Relaxed structures: Fm-3m NaF(100) on F-43m GaSb(100)

4 cells of NaF(100) on 2 of GaSb(100), with [01-1] along [001]; the film is strained by −5.0% and −5.0% in the plane and +1.8% along its normal. The learned potential PET-MAD placed the film on the substrate, for up to three pairs of terminations. DFT then relaxed up to 6 Å on each side of the interface, with the rest of the substrate held and the rest of the film rigid, and the same atoms of each slab alone.

The interface (32 F, 16 Ga, 32 Na and 16 Sb atoms), relaxed in r2SCAN+rVV10:
96
Lattice="4.3202 4.3202 0 -4.3202 4.3202 0 0 0 56" pbc="T T F"
Ga -4.312 4.32 7.331
Sb -1.821 4.32 7.447
Sb 1.836 4.323 7.451
Ga -2.161 2.16 9.056
Ga 2.159 2.159 9.054
Sb 0 2.151 10.628
Sb -0.001 6.491 10.627
Ga 0 0 12.147
Ga 0 4.32 12.147
Sb -2.16 4.32 13.674
Sb 2.16 4.32 13.674
Ga -2.16 2.16 15.201
Ga 2.16 2.16 15.201
Sb 0 2.16 16.729
Sb 0 6.48 16.729
Ga 0 0 18.256
Ga 0 4.32 18.256
Sb -2.16 4.32 19.784
Sb 2.16 4.32 19.784
Ga -2.16 2.16 21.311
Ga 2.16 2.16 21.311
Sb 0 2.16 22.839
Sb 0 6.48 22.839
Ga 0 0 24.366
Ga 0 4.32 24.366
Sb -2.148 4.32 25.89
Sb 2.148 4.32 25.89
Ga -2.159 2.16 27.428
Ga -2.159 6.48 27.428
Sb 0.001 1.831 29.02
Sb 0.001 6.808 29.02
Ga 0.004 4.319 29.558
F 0.013 4.319 31.662
Na -2.195 4.318 32.235
Na 2.221 4.318 32.234
Na 0.012 2.129 32.28
Na 0.012 6.509 32.279
F -2.148 2.158 32.426
F -2.147 6.479 32.427
F -4.307 4.319 32.499
Na -2.147 2.158 34.68
F 0.013 2.185 34.693
Na -4.307 4.318 34.707
F -2.12 4.318 34.692
F 2.146 4.318 34.693
Na -2.148 6.479 34.68
F 0.013 6.451 34.692
Na 0.013 4.319 34.839
F -2.147 2.159 37.041
Na 0.013 2.153 37.045
F -4.307 4.318 37.044
F -2.147 6.478 37.041
Na 0.013 6.482 37.047
Na -2.151 4.318 37.053
F 0.014 4.318 37.089
Na 2.178 4.319 37.051
Na -2.146 2.158 39.385
F 0.014 2.158 39.385
Na -4.306 4.318 39.385
F -2.146 4.318 39.385
Na 0.014 4.318 39.385
F 2.174 4.318 39.385
Na -2.146 6.478 39.385
F 0.014 6.478 39.385
F -2.146 2.158 41.698
Na 0.014 2.158 41.698
F -4.306 4.318 41.698
Na -2.146 4.318 41.698
F 0.014 4.318 41.698
Na 2.174 4.318 41.698
F -2.146 6.478 41.698
Na 0.014 6.478 41.698
Na -2.146 2.158 44.012
F 0.014 2.158 44.012
Na -4.306 4.318 44.012
F -2.146 4.318 44.012
Na 0.014 4.318 44.012
F 2.174 4.318 44.012
Na -2.146 6.478 44.012
F 0.014 6.478 44.012
F -2.139 2.162 46.334
Na 0.02 2.162 46.344
F -4.299 4.322 46.334
Na -2.14 4.322 46.344
F 0.021 4.322 46.334
Na 2.18 4.322 46.344
F -2.139 6.482 46.334
Na 0.02 6.482 46.344
Na -2.146 2.156 48.652
F 0.015 2.157 48.701
Na -4.306 4.316 48.652
F -2.145 4.317 48.701
Na 0.014 4.316 48.652
F 2.175 4.317 48.701
Na -2.146 6.476 48.652
F 0.015 6.477 48.701

The strained slab of Fm-3m NaF(100) alone (32 F and 32 Na atoms), relaxed in r2SCAN+rVV10:
64
Lattice="4.3202 4.3202 0 -4.3202 4.3202 0 0 0 30.24" pbc="T T F"
F -2.144 2.154 6.971
Na 0.016 2.154 6.987
F -4.304 4.314 6.968
Na -2.144 4.314 6.982
F 0.016 4.314 6.968
Na 2.176 4.314 6.986
F -2.144 6.474 6.971
Na 0.016 6.475 6.987
Na -2.146 2.155 9.31
F 0.015 2.155 9.313
Na -4.305 4.315 9.306
F -2.145 4.315 9.313
Na 0.015 4.315 9.305
F 2.175 4.315 9.313
Na -2.145 6.474 9.314
F 0.015 6.475 9.313
F -2.146 2.155 11.645
Na 0.014 2.156 11.644
F -4.306 4.316 11.643
Na -2.146 4.315 11.647
F 0.014 4.316 11.644
Na 2.174 4.316 11.644
F -2.146 6.476 11.645
Na 0.014 6.476 11.642
Na -2.146 2.156 13.975
F 0.014 2.156 13.975
Na -4.306 4.316 13.975
F -2.146 4.316 13.975
Na 0.014 4.316 13.975
F 2.174 4.316 13.975
Na -2.146 6.476 13.975
F 0.014 6.476 13.975
F -2.146 2.156 16.288
Na 0.014 2.156 16.288
F -4.306 4.316 16.288
Na -2.146 4.316 16.288
F 0.014 4.316 16.288
Na 2.174 4.316 16.288
F -2.146 6.476 16.288
Na 0.014 6.476 16.288
Na -2.146 2.156 18.602
F 0.014 2.156 18.602
Na -4.306 4.316 18.602
F -2.146 4.316 18.602
Na 0.014 4.316 18.602
F 2.174 4.316 18.602
Na -2.146 6.476 18.602
F 0.014 6.476 18.602
F -2.138 2.161 20.924
Na 0.02 2.16 20.934
F -4.298 4.321 20.924
Na -2.14 4.32 20.934
F 0.022 4.321 20.924
Na 2.18 4.32 20.934
F -2.138 6.481 20.924
Na 0.02 6.48 20.934
Na -2.146 2.155 23.242
Na -4.306 4.315 23.242
Na 0.014 4.315 23.242
Na -2.146 6.475 23.242
F 0.015 2.155 23.291
F -2.145 4.315 23.291
F 2.175 4.315 23.291
F 0.015 6.475 23.291

The interface (32 F, 16 Ga, 32 Na and 16 Sb atoms), relaxed in r2SCAN+rVV10:
96
Lattice="4.3202 4.3202 0 -4.3202 4.3202 0 0 0 57.6" pbc="T T F"
Sb 2.071 4.321 6.574
Ga 2.164 2.728 8.559
Ga 2.168 5.904 8.562
Sb 0.003 2.159 9.982
Sb 0.004 6.491 9.979
Ga -4.298 4.324 11.534
Ga -0.023 4.326 11.523
Sb -2.16 4.32 13.063
Sb 2.16 4.32 13.063
Ga -2.16 2.16 14.59
Ga 2.16 2.16 14.59
Sb 0 2.16 16.118
Sb 0 6.48 16.118
Ga 0 0 17.645
Ga 0 4.32 17.645
Sb -2.16 4.32 19.173
Sb 2.16 4.32 19.173
Ga -2.16 2.16 20.7
Ga 2.16 2.16 20.7
Sb 0 2.16 22.228
Sb 0 6.48 22.228
Ga 0 0 23.755
Ga 0 4.32 23.755
Sb -2.16 4.32 25.282
Sb 2.16 4.32 25.282
Ga 2.162 2.173 26.811
Ga 2.162 6.467 26.811
Sb 0.002 2.163 28.358
Sb 0.003 6.488 28.358
Ga -3.692 4.327 29.773
Ga -0.609 4.327 29.765
Sb -2.143 4.336 31.789
Na -2.021 2.265 34.693
F 0.139 2.28 34.71
F -2.021 4.436 34.71
Na 0.151 4.441 34.742
F 2.299 4.437 34.703
Na -2.021 6.607 34.677
F 0.139 6.601 34.71
Na -4.194 4.441 34.751
F -2.019 2.281 37.036
Na 0.141 2.282 37.046
F -2.019 6.6 37.034
Na 0.14 6.602 37.046
F -4.179 4.442 37.053
Na -2.019 4.441 37.064
F 0.14 4.442 37.051
Na 2.3 4.44 37.052
Na -2.018 2.282 39.384
F 0.142 2.283 39.377
Na -4.179 4.443 39.386
F -2.018 4.442 39.381
Na 0.142 4.443 39.386
F 2.302 4.442 39.378
Na -2.018 6.603 39.383
F 0.142 6.603 39.377
F -2.018 2.284 41.716
Na 0.142 2.284 41.716
F -4.178 4.444 41.716
Na -2.018 4.444 41.716
F 0.142 4.444 41.716
Na 2.302 4.444 41.716
F -2.018 6.604 41.716
Na 0.142 6.604 41.716
Na -2.018 2.284 44.029
F 0.142 2.284 44.029
Na -4.178 4.444 44.029
F -2.018 4.444 44.029
Na 0.142 4.444 44.029
F 2.302 4.444 44.029
Na -2.018 6.604 44.029
F 0.142 6.604 44.029
F -2.018 2.284 46.342
Na 0.142 2.284 46.342
F -4.178 4.444 46.342
Na -2.018 4.444 46.342
F 0.142 4.444 46.342
Na 2.302 4.444 46.342
F -2.018 6.604 46.342
Na 0.142 6.604 46.342
Na -2.012 2.287 48.675
F 0.149 2.288 48.665
Na -4.172 4.447 48.675
F -2.011 4.448 48.665
Na 0.148 4.447 48.675
F 2.309 4.448 48.665
Na -2.012 6.607 48.675
F 0.149 6.608 48.665
F -2.017 2.283 51.032
Na 0.142 2.282 50.983
F -4.178 4.443 51.032
Na -2.018 4.442 50.983
F 0.143 4.443 51.032
Na 2.302 4.442 50.983
F -2.017 6.603 51.032
Na 0.142 6.602 50.983
